Relaxed structures from a DFT study of SiH3Cl adsorbed on Cu(111)

They can include metastable forms and reference structures, such as a clean host or a free molecule. Learned potentials proposed many of the starting structures, and made any amorphous part.

A slab (ClCu64H3Si), relaxed in rev-vdW-DF2 with the first 32 atoms held:
69
Lattice="10.2041 0 0 -5.102 8.837 0 0 0 25" pbc="T T F"
Cu 1.276 0.736 6
Cu 3.826 0.736 6
Cu 6.378 0.736 6
Cu 8.929 0.736 6
Cu 0 2.946 6
Cu 2.551 2.946 6
Cu 5.102 2.946 6
Cu 7.653 2.946 6
Cu -1.276 5.155 6
Cu 1.275 5.155 6
Cu 3.826 5.155 6
Cu 6.378 5.155 6
Cu -2.551 7.364 6
Cu 0 7.364 6
Cu 2.551 7.364 6
Cu 5.102 7.364 6
Cu 0 0 8.083
Cu 2.551 0 8.083
Cu 5.102 0 8.083
Cu 7.653 0 8.083
Cu -1.276 2.209 8.083
Cu 1.275 2.209 8.083
Cu 3.826 2.209 8.083
Cu 6.378 2.209 8.083
Cu -2.551 4.418 8.083
Cu 0 4.418 8.083
Cu 2.551 4.418 8.083
Cu 5.102 4.418 8.083
Cu -3.827 6.628 8.083
Cu -1.276 6.628 8.083
Cu 1.276 6.628 8.083
Cu 3.826 6.628 8.083
Cu -0.036 1.49 10.141
Cu 5.069 1.492 10.143
Cu 7.617 1.49 10.138
Cu -1.313 3.705 10.149
Cu 1.243 3.701 10.149
Cu -0.039 5.912 10.149
Cu 2.518 5.914 10.141
Cu 1.242 8.123 10.138
Cu 3.793 8.12 10.136
Cu 2.52 1.487 10.155
Cu 3.799 3.701 10.155
Cu 6.341 3.711 10.158
Cu -2.594 5.916 10.193
Cu 5.08 5.903 10.162
Cu -3.847 8.114 10.162
Cu -1.319 8.118 10.157
Cu 1.218 0.792 12.2
Cu 3.787 0.777 12.203
Cu 6.335 0.761 12.202
Cu 8.882 0.76 12.204
Cu 7.618 2.94 12.186
Cu -0.037 2.963 12.204
Cu 2.505 2.972 12.214
Cu 5.047 2.959 12.203
Cu -1.279 5.157 12.213
Cu 1.242 5.178 12.204
Cu 3.75 5.177 12.2
Cu -0.012 7.397 12.186
Cu 2.508 7.392 12.204
Cu 5.025 7.409 12.194
Cu 6.306 5.157 12.27
Cu -2.588 7.425 12.27
H 6.18 4.843 13.868
H -2.379 7.692 13.868
Si -3.179 6.254 14.225
Cl -1.537 5.307 15.154
H 6.135 6.768 15.302

A slab (ClCu64H3Si), relaxed in rev-vdW-DF2 with the first 32 atoms held:
69
Lattice="10.2041 0 0 -5.102 8.837 0 0 0 25" pbc="T T F"
Cu 1.276 0.736 6
Cu 3.826 0.736 6
Cu 6.378 0.736 6
Cu 8.929 0.736 6
Cu 0 2.946 6
Cu 2.551 2.946 6
Cu 5.102 2.946 6
Cu 7.653 2.946 6
Cu -1.276 5.155 6
Cu 1.275 5.155 6
Cu 3.826 5.155 6
Cu 6.378 5.155 6
Cu -2.551 7.364 6
Cu 0 7.364 6
Cu 2.551 7.364 6
Cu 5.102 7.364 6
Cu 0 0 8.083
Cu 2.551 0 8.083
Cu 5.102 0 8.083
Cu 7.653 0 8.083
Cu -1.276 2.209 8.083
Cu 1.275 2.209 8.083
Cu 3.826 2.209 8.083
Cu 6.378 2.209 8.083
Cu -2.551 4.418 8.083
Cu 0 4.418 8.083
Cu 2.551 4.418 8.083
Cu 5.102 4.418 8.083
Cu -3.827 6.628 8.083
Cu -1.276 6.628 8.083
Cu 1.276 6.628 8.083
Cu 3.826 6.628 8.083
Cu 5.069 1.494 10.144
Cu 7.618 1.493 10.145
Cu -1.31 3.702 10.145
Cu 1.241 3.703 10.148
Cu 3.793 3.703 10.147
Cu 6.341 3.703 10.145
Cu -2.586 5.909 10.144
Cu -0.034 5.911 10.149
Cu 2.517 5.911 10.149
Cu 5.068 5.91 10.147
Cu -1.309 8.12 10.147
Cu 1.241 8.12 10.149
Cu 3.791 8.12 10.148
Cu -0.031 1.49 10.162
Cu 2.513 1.49 10.157
Cu -3.861 8.125 10.157
Cu 1.237 0.759 12.243
Cu 3.795 0.759 12.199
Cu 6.333 0.761 12.208
Cu 8.876 0.759 12.206
Cu -0.046 2.98 12.206
Cu 2.513 2.977 12.201
Cu 5.061 2.97 12.208
Cu 7.606 2.973 12.198
Cu -1.319 5.181 12.208
Cu 1.233 5.181 12.21
Cu 3.784 5.179 12.212
Cu 6.335 5.178 12.208
Cu -2.587 7.38 12.198
Cu -0.04 7.387 12.211
Cu 2.507 7.387 12.21
Cu 5.056 7.382 12.201
H 8.736 0.905 14.926
H -0.233 3.028 14.926
Cl 1.42 0.645 15.149
Si -0.351 1.676 15.541
H -0.488 1.755 17.02

A slab (ClCu64H3Si), relaxed in rev-vdW-DF2 with the first 32 atoms held:
69
Lattice="10.2041 0 0 -5.102 8.837 0 0 0 25" pbc="T T F"
Cu 1.276 0.736 6
Cu 3.826 0.736 6
Cu 6.378 0.736 6
Cu 8.929 0.736 6
Cu 0 2.946 6
Cu 2.551 2.946 6
Cu 5.102 2.946 6
Cu 7.653 2.946 6
Cu -1.276 5.155 6
Cu 1.275 5.155 6
Cu 3.826 5.155 6
Cu 6.378 5.155 6
Cu -2.551 7.364 6
Cu 0 7.364 6
Cu 2.551 7.364 6
Cu 5.102 7.364 6
Cu 0 0 8.083
Cu 2.551 0 8.083
Cu 5.102 0 8.083
Cu 7.653 0 8.083
Cu -1.276 2.209 8.083
Cu 1.275 2.209 8.083
Cu 3.826 2.209 8.083
Cu 6.378 2.209 8.083
Cu -2.551 4.418 8.083
Cu 0 4.418 8.083
Cu 2.551 4.418 8.083
Cu 5.102 4.418 8.083
Cu -3.827 6.628 8.083
Cu -1.276 6.628 8.083
Cu 1.276 6.628 8.083
Cu 3.826 6.628 8.083
Cu -0.04 1.496 10.131
Cu 7.619 1.496 10.132
Cu -1.313 3.699 10.132
Cu 1.237 3.699 10.135
Cu 3.79 3.701 10.149
Cu 6.344 3.701 10.138
Cu 2.516 5.911 10.147
Cu 5.067 5.913 10.148
Cu 3.792 8.125 10.135
Cu 2.524 1.488 10.156
Cu 5.059 1.492 10.154
Cu -2.589 5.918 10.154
Cu -0.037 5.921 10.153
Cu -3.854 8.116 10.156
Cu -1.314 8.122 10.214
Cu 1.231 8.117 10.153
Cu 1.193 0.783 12.173
Cu 6.36 0.782 12.173
Cu 8.879 0.766 12.201
Cu -0.051 2.973 12.201
Cu 2.494 2.993 12.199
Cu 5.059 2.991 12.196
Cu 7.605 2.972 12.201
Cu -1.324 5.146 12.172
Cu 1.239 5.165 12.196
Cu 3.778 5.182 12.211
Cu 6.316 5.168 12.196
Cu 2.523 7.389 12.196
Cu 5.032 7.388 12.199
Cu 3.776 0.813 12.259
Cu -2.644 7.368 12.258
Cu -0.006 7.367 12.255
H 3.789 0.822 14.023
H -2.647 7.349 14.02
H 0 7.361 14.03
Si -1.325 8.126 14.294
Cl -1.342 8.128 16.383

A slab (ClCu64H3Si), relaxed in rev-vdW-DF2 with the first 32 atoms held:
69
Lattice="10.2041 0 0 -5.102 8.837 0 0 0 25" pbc="T T F"
Cu 1.276 0.736 6
Cu 3.826 0.736 6
Cu 6.378 0.736 6
Cu 8.929 0.736 6
Cu 0 2.946 6
Cu 2.551 2.946 6
Cu 5.102 2.946 6
Cu 7.653 2.946 6
Cu -1.276 5.155 6
Cu 1.275 5.155 6
Cu 3.826 5.155 6
Cu 6.378 5.155 6
Cu -2.551 7.364 6
Cu 0 7.364 6
Cu 2.551 7.364 6
Cu 5.102 7.364 6
Cu 0 0 8.083
Cu 2.551 0 8.083
Cu 5.102 0 8.083
Cu 7.653 0 8.083
Cu -1.276 2.209 8.083
Cu 1.275 2.209 8.083
Cu 3.826 2.209 8.083
Cu 6.378 2.209 8.083
Cu -2.551 4.418 8.083
Cu 0 4.418 8.083
Cu 2.551 4.418 8.083
Cu 5.102 4.418 8.083
Cu -3.827 6.628 8.083
Cu -1.276 6.628 8.083
Cu 1.276 6.628 8.083
Cu 3.826 6.628 8.083
Cu -0.035 1.493 10.145
Cu 2.517 1.492 10.145
Cu 5.068 1.493 10.148
Cu 7.62 1.493 10.147
Cu -1.309 3.7 10.147
Cu 1.241 3.699 10.144
Cu 3.793 3.701 10.149
Cu 6.344 3.701 10.149
Cu -2.586 5.91 10.148
Cu 2.518 5.91 10.147
Cu 5.068 5.911 10.149
Cu -3.86 8.12 10.146
Cu 3.794 8.121 10.144
Cu -0.034 5.915 10.156
Cu -1.306 8.118 10.162
Cu 1.238 8.118 10.156
Cu 1.23 0.763 12.198
Cu 3.783 0.769 12.206
Cu 6.34 0.766 12.201
Cu 8.888 0.76 12.208
Cu -0.041 2.968 12.208
Cu 2.509 2.97 12.208
Cu 5.061 2.971 12.21
Cu 7.612 2.969 12.212
Cu -1.321 5.171 12.201
Cu 1.241 5.169 12.198
Cu 3.787 5.177 12.211
Cu 6.334 5.177 12.21
Cu -2.602 7.386 12.208
Cu -0.037 7.385 12.241
Cu 2.52 7.387 12.199
Cu 5.059 7.388 12.208
H 3.628 0.782 14.943
H -2.717 7.501 14.89
Cl 0.165 7.226 15.162
Si -1.608 8.259 15.536
H -1.772 8.319 17.014

A slab (ClCu64H3Si), relaxed in rev-vdW-DF2 with the first 32 atoms held:
69
Lattice="10.2041 0 0 -5.102 8.837 0 0 0 25" pbc="T T F"
Cu 1.276 0.736 6
Cu 3.826 0.736 6
Cu 6.378 0.736 6
Cu 8.929 0.736 6
Cu 0 2.946 6
Cu 2.551 2.946 6
Cu 5.102 2.946 6
Cu 7.653 2.946 6
Cu -1.276 5.155 6
Cu 1.275 5.155 6
Cu 3.826 5.155 6
Cu 6.378 5.155 6
Cu -2.551 7.364 6
Cu 0 7.364 6
Cu 2.551 7.364 6
Cu 5.102 7.364 6
Cu 0 0 8.083
Cu 2.551 0 8.083
Cu 5.102 0 8.083
Cu 7.653 0 8.083
Cu -1.276 2.209 8.083
Cu 1.275 2.209 8.083
Cu 3.826 2.209 8.083
Cu 6.378 2.209 8.083
Cu -2.551 4.418 8.083
Cu 0 4.418 8.083
Cu 2.551 4.418 8.083
Cu 5.102 4.418 8.083
Cu -3.827 6.628 8.083
Cu -1.276 6.628 8.083
Cu 1.276 6.628 8.083
Cu 3.826 6.628 8.083
Cu 5.066 1.494 10.147
Cu 7.617 1.495 10.149
Cu 6.341 3.707 10.135
Cu -2.592 5.915 10.131
Cu 5.067 5.915 10.133
Cu -3.865 8.119 10.132
Cu -1.315 8.119 10.135
Cu 1.239 8.12 10.149
Cu 3.792 8.12 10.138
Cu -0.039 1.501 10.154
Cu 2.513 1.504 10.153
Cu -1.304 3.698 10.156
Cu 1.236 3.705 10.214
Cu 3.781 3.699 10.153
Cu -0.028 5.908 10.156
Cu 2.507 5.911 10.154
Cu 1.225 0.729 12.173
Cu 3.788 0.749 12.197
Cu 6.327 0.765 12.212
Cu 8.866 0.751 12.196
Cu 5.072 2.972 12.197
Cu 7.581 2.971 12.199
Cu -1.36 5.204 12.172
Cu 3.807 5.202 12.174
Cu 6.326 5.186 12.201
Cu -2.604 7.393 12.201
Cu -0.058 7.414 12.199
Cu 2.507 7.411 12.196
Cu 5.053 7.392 12.201
Cu -0.095 2.951 12.258
Cu 2.542 2.95 12.256
Cu 1.223 5.233 12.259
H -0.104 2.934 14.019
H 2.542 2.949 14.037
H 1.232 5.249 14.019
Si 1.216 3.715 14.293
Cl 1.188 3.73 16.381
